Relaxed crystal structures

BeAl2O4 (Fd-3m), relaxed in PBE:
{"group": "Fd-3m", "origin": 2, "cell": {"a": 7.765}, "sites": [["Be", "8a", 0.125, 0.125, 0.125], ["Al", "16d", 0.5, 0.5, 0.5], ["O", "32e", 0.2544, 0.2544, 0.2544]]}

AlBO3 (C2/c), relaxed in PBE:
{"group": "C2/c", "cell": {"a": 8.55, "b": 8.055, "c": 4.573, "beta": 102.06}, "sites": [["Al", "4e", 0, 0.8981, 0.25], ["Al", "4e", 0, 0.295, 0.25], ["B", "8f", 0.3033, 0.0851, 0.2062], ["O", "8f", 0.1211, 0.0912, 0.1383], ["O", "8f", 0.378, 0.2284, 0.3681], ["O", "8f", 0.3535, 0.0635, 0.9033]]}

Al2SiO5 (C2/c), relaxed in PBE:
{"group": "C2/c", "cell": {"a": 9.498, "b": 4.718, "c": 6.703, "beta": 112.1}, "sites": [["Si", "4a", 0, 0, 0], ["Al", "8f", 0.1331, 0.4896, 0.2268], ["O", "4e", 0, 0.8116, 0.25], ["O", "8f", 0.0813, 0.3255, 0.4522], ["O", "8f", 0.1804, 0.8573, 0.6459]]}

AlO2H (Pnnm), relaxed in PBE:
{"group": "Pnnm", "cell": {"a": 4.738, "b": 4.189, "c": 2.864}, "sites": [["Al", "2a", 0, 0, 0], ["O", "4g", 0.3552, 0.2388, 0], ["H", "2d", 0.5, 0, 0]]}

Al2O3 (Pbcn), relaxed in PBE:
{"group": "Pbcn", "cell": {"a": 7.09, "b": 4.848, "c": 4.988}, "sites": [["Al", "8d", 0.1094, 0.7521, 0.0306], ["O", "8d", 0.846, 0.607, 0.1019], ["O", "4c", 0, 0.0494, 0.25]]}

AlHSiO4 (P2/m), relaxed in PBE:
{"group": "P2/m", "cell": {"a": 4.55, "b": 2.742, "c": 4.199, "beta": 91.7}, "sites": [["Si", "1a", 0, 0, 0], ["Al", "1h", 0.5, 0.5, 0.5], ["H", "1d", 0.5, 0, 0], ["O", "2m", 0.657, 0, 0.241], ["O", "2n", 0.1559, 0.5, 0.2235]]}
